Relaxed surfaces of Ni21B6Sb2 (Fm-3m)

Miller indices refer to the conventional cell with roughly a = 10.6 Å. A slab's termination, or an adsorbate's site, needn't be the most stable one. Unless it was free, the lattice is the bulk crystal's, which may come from another functional.

A (111) slab with H added as an adsorbate (12 B, 1 H, 42 Ni and 4 Sb atoms), relaxed in RPBE with the first 39 atoms held:
59
Lattice="7.5612 0 0 -3.7806 6.5482 0 0 0 25.2019" pbc="T T F"
Ni 2.14 1.236 6.007
Ni 5.421 1.236 6.007
Ni 3.781 4.077 6.007
Ni 0 2.892 6.232
Ni -1.276 5.102 6.232
Ni 1.276 5.102 6.232
Sb 0 0 6.366
B 3.781 0.176 6.6
B 2.043 3.186 6.6
B 5.519 3.186 6.6
Ni 3.781 2.183 7.467
Ni 2.509 0.008 8.283
Ni 5.053 0.008 8.283
Ni 1.262 2.168 8.283
Ni 6.3 2.168 8.283
Ni 0 4.365 8.269
Ni 2.534 4.371 8.283
Ni 5.028 4.371 8.283
Ni 0 0 9.029
B 0 1.979 9.932
Sb 3.781 2.183 9.923
B -2.067 5.559 9.932
B 2.067 5.559 9.932
Ni -1.271 3.632 10.341
Ni 1.271 3.632 10.341
Ni 0 5.833 10.341
Ni 1.705 0.984 10.621
Ni 5.856 0.984 10.621
Ni 3.781 4.58 10.621
Ni 0 1.969 12.081
Ni -2.076 5.564 12.081
Ni 2.076 5.564 12.081
Ni 3.781 0.715 12.361
Ni 2.51 2.916 12.361
Ni 5.051 2.916 12.361
B 1.714 0.989 12.77
B 5.847 0.989 12.77
Sb 0 4.365 12.779
B 3.781 4.569 12.77
Ni -3.78 6.546 13.639
Ni -1.246 2.185 14.414
Ni 1.252 2.157 14.438
Ni -2.528 4.385 14.447
Ni 2.515 4.364 14.424
Ni -1.268 6.526 14.4
Ni 1.288 6.533 14.412
Ni 3.77 2.165 14.456
Ni -0.031 4.357 15.245
B 0.024 6.369 16.047
B 1.76 3.317 16.103
B -1.72 3.379 16.122
Sb 3.714 6.507 16.242
Ni 5.086 1.45 16.473
Ni 3.793 3.645 16.487
Ni 2.533 1.393 16.575
Ni 0.009 2.431 16.678
Ni 1.617 5.263 16.704
Ni -1.63 5.402 16.747
H 2.275 0.202 17.692

A (111) slab with OH added as an adsorbate (12 B, 1 H, 42 Ni, 1 O and 4 Sb atoms), relaxed in RPBE with the first 39 atoms held:
60
Lattice="7.5612 0 0 -3.7806 6.5482 0 0 0 25.2019" pbc="T T F"
Ni 2.14 1.236 6.007
Ni 5.421 1.236 6.007
Ni 3.781 4.077 6.007
Ni 0 2.892 6.232
Ni -1.276 5.102 6.232
Ni 1.276 5.102 6.232
Sb 0 0 6.366
B 3.781 0.176 6.6
B 2.043 3.186 6.6
B 5.519 3.186 6.6
Ni 3.781 2.183 7.467
Ni 2.509 0.008 8.283
Ni 5.053 0.008 8.283
Ni 1.262 2.168 8.283
Ni 6.3 2.168 8.283
Ni 0 4.365 8.269
Ni 2.534 4.371 8.283
Ni 5.028 4.371 8.283
Ni 0 0 9.029
B 0 1.979 9.932
Sb 3.781 2.183 9.923
B -2.067 5.559 9.932
B 2.067 5.559 9.932
Ni -1.271 3.632 10.341
Ni 1.271 3.632 10.341
Ni 0 5.833 10.341
Ni 1.705 0.984 10.621
Ni 5.856 0.984 10.621
Ni 3.781 4.58 10.621
Ni 0 1.969 12.081
Ni -2.076 5.564 12.081
Ni 2.076 5.564 12.081
Ni 3.781 0.715 12.361
Ni 2.51 2.916 12.361
Ni 5.051 2.916 12.361
B 1.714 0.989 12.77
B 5.847 0.989 12.77
Sb 0 4.365 12.779
B 3.781 4.569 12.77
Ni -0.001 0.001 13.61
Ni 2.523 0 14.419
Ni 5.071 0.003 14.443
Ni -1.232 2.175 14.435
Ni -2.528 4.402 14.396
Ni 2.504 4.368 14.401
Ni 1.239 2.161 14.456
Ni 3.808 2.17 14.489
Ni 0.018 4.338 15.241
B -1.768 3.401 16.01
B 1.685 3.373 16.128
B 0.027 6.445 16.093
Sb 0.074 0.003 16.177
Ni 2.483 1.465 16.503
Ni 3.75 3.71 16.458
Ni 5.067 1.491 16.652
Ni -1.603 5.33 16.677
Ni 1.675 5.352 16.658
Ni -0.09 2.519 16.854
O 6.241 1.805 18.253
H 5.866 2.566 18.73

A (111) slab with OH added as an adsorbate (12 B, 1 H, 42 Ni, 1 O and 4 Sb atoms), relaxed in RPBE with the first 39 atoms held:
60
Lattice="7.5612 0 0 -3.7806 6.5482 0 0 0 25.2019" pbc="T T F"
Ni 2.14 1.236 6.007
Ni 5.421 1.236 6.007
Ni 3.781 4.077 6.007
Ni 0 2.892 6.232
Ni -1.276 5.102 6.232
Ni 1.276 5.102 6.232
Sb 0 0 6.366
B 3.781 0.176 6.6
B 2.043 3.186 6.6
B 5.519 3.186 6.6
Ni 3.781 2.183 7.467
Ni 2.509 0.008 8.283
Ni 5.053 0.008 8.283
Ni 1.262 2.168 8.283
Ni 6.3 2.168 8.283
Ni 0 4.365 8.269
Ni 2.534 4.371 8.283
Ni 5.028 4.371 8.283
Ni 0 0 9.029
B 0 1.979 9.932
Sb 3.781 2.183 9.923
B -2.067 5.559 9.932
B 2.067 5.559 9.932
Ni -1.271 3.632 10.341
Ni 1.271 3.632 10.341
Ni 0 5.833 10.341
Ni 1.705 0.984 10.621
Ni 5.856 0.984 10.621
Ni 3.781 4.58 10.621
Ni 0 1.969 12.081
Ni -2.076 5.564 12.081
Ni 2.076 5.564 12.081
Ni 3.781 0.715 12.361
Ni 2.51 2.916 12.361
Ni 5.051 2.916 12.361
B 1.714 0.989 12.77
B 5.847 0.989 12.77
Sb 0 4.365 12.779
B 3.781 4.569 12.77
Ni 0.002 0.001 13.664
Ni 5.063 0.008 14.427
Ni 1.225 2.186 14.429
Ni 3.777 2.18 14.435
Ni 6.297 2.185 14.391
Ni 2.54 4.38 14.428
Ni 5.041 4.361 14.392
Ni -1.276 6.516 14.43
Ni 0.083 4.413 15.196
B 1.733 3.367 16.126
B 0.002 6.364 16.126
Sb 0.078 0.043 16.303
Ni 2.451 1.416 16.463
Ni 5.033 1.479 16.479
Ni 3.8 3.618 16.479
Ni -0.167 2.569 16.655
Ni -1.635 5.12 16.66
Ni 1.705 5.349 16.67
B 5.558 3.203 17.598
O 5.551 3.216 18.982
H -1.203 3.567 19.395

A (111) slab with OH added as an adsorbate (12 B, 1 H, 42 Ni, 1 O and 4 Sb atoms), relaxed in RPBE with the first 39 atoms held:
60
Lattice="7.5612 0 0 -3.7806 6.5482 0 0 0 25.2019" pbc="T T F"
Ni 2.14 1.236 6.007
Ni 5.421 1.236 6.007
Ni 3.781 4.077 6.007
Ni 0 2.892 6.232
Ni -1.276 5.102 6.232
Ni 1.276 5.102 6.232
Sb 0 0 6.366
B 3.781 0.176 6.6
B 2.043 3.186 6.6
B 5.519 3.186 6.6
Ni 3.781 2.183 7.467
Ni 2.509 0.008 8.283
Ni 5.053 0.008 8.283
Ni 1.262 2.168 8.283
Ni 6.3 2.168 8.283
Ni 0 4.365 8.269
Ni 2.534 4.371 8.283
Ni 5.028 4.371 8.283
Ni 0 0 9.029
B 0 1.979 9.932
Sb 3.781 2.183 9.923
B -2.067 5.559 9.932
B 2.067 5.559 9.932
Ni -1.271 3.632 10.341
Ni 1.271 3.632 10.341
Ni 0 5.833 10.341
Ni 1.705 0.984 10.621
Ni 5.856 0.984 10.621
Ni 3.781 4.58 10.621
Ni 0 1.969 12.081
Ni -2.076 5.564 12.081
Ni 2.076 5.564 12.081
Ni 3.781 0.715 12.361
Ni 2.51 2.916 12.361
Ni 5.051 2.916 12.361
B 1.714 0.989 12.77
B 5.847 0.989 12.77
Sb 0 4.365 12.779
B 3.781 4.569 12.77
Ni 0 0 13.589
Ni -1.248 2.175 14.431
Ni 1.234 2.169 14.429
Ni -2.521 4.38 14.431
Ni 2.52 4.384 14.417
Ni -1.285 6.532 14.429
Ni 1.277 6.539 14.417
Ni 3.754 2.167 14.484
Ni -0.047 4.339 15.259
B 1.766 3.353 16.047
B 0.006 6.401 16.047
Sb 3.624 6.458 16.131
B -1.68 3.396 16.161
Ni 5.108 1.457 16.483
Ni 3.816 3.696 16.483
Ni 2.565 1.481 16.599
Ni 1.55 5.26 16.743
Ni 0.07 2.413 16.754
Ni -1.656 5.402 16.754
O 1.616 0.933 18.18
H 2.127 1.228 18.956

A (111) slab (12 B, 42 Ni and 4 Sb atoms), relaxed in RPBE with the first 39 atoms held:
58
Lattice="7.5612 0 0 -3.7806 6.5482 0 0 0 25.2019" pbc="T T F"
Ni 2.14 1.236 6.007
Ni 5.421 1.236 6.007
Ni 3.781 4.077 6.007
Ni 0 2.892 6.232
Ni -1.276 5.102 6.232
Ni 1.276 5.102 6.232
Sb 0 0 6.366
B 3.781 0.176 6.6
B 2.043 3.186 6.6
B 5.519 3.186 6.6
Ni 3.781 2.183 7.467
Ni 2.509 0.008 8.283
Ni 5.053 0.008 8.283
Ni 1.262 2.168 8.283
Ni 6.3 2.168 8.283
Ni 0 4.365 8.269
Ni 2.534 4.371 8.283
Ni 5.028 4.371 8.283
Ni 0 0 9.029
B 0 1.979 9.932
Sb 3.781 2.183 9.923
B -2.067 5.559 9.932
B 2.067 5.559 9.932
Ni -1.271 3.632 10.341
Ni 1.271 3.632 10.341
Ni 0 5.833 10.341
Ni 1.705 0.984 10.621
Ni 5.856 0.984 10.621
Ni 3.781 4.58 10.621
Ni 0 1.969 12.081
Ni -2.076 5.564 12.081
Ni 2.076 5.564 12.081
Ni 3.781 0.715 12.361
Ni 2.51 2.916 12.361
Ni 5.051 2.916 12.361
B 1.714 0.989 12.77
B 5.847 0.989 12.77
Sb 0 4.365 12.779
B 3.781 4.569 12.77
Ni 3.779 6.547 13.674
Ni -1.25 2.173 14.422
Ni 1.244 2.175 14.421
Ni 3.778 2.181 14.43
Ni -2.524 4.379 14.421
Ni 2.516 4.379 14.421
Ni -1.275 6.538 14.421
Ni 1.27 6.538 14.421
Ni -0.006 4.362 15.237
B -1.741 3.36 16.105
B 1.733 3.361 16.104
B -0.004 6.369 16.104
Sb 3.775 6.545 16.343
Ni 2.501 1.444 16.471
Ni 5.053 1.446 16.471
Ni 3.779 3.654 16.471
Ni -0.004 2.469 16.697
Ni -1.645 5.311 16.697
Ni 1.635 5.31 16.697
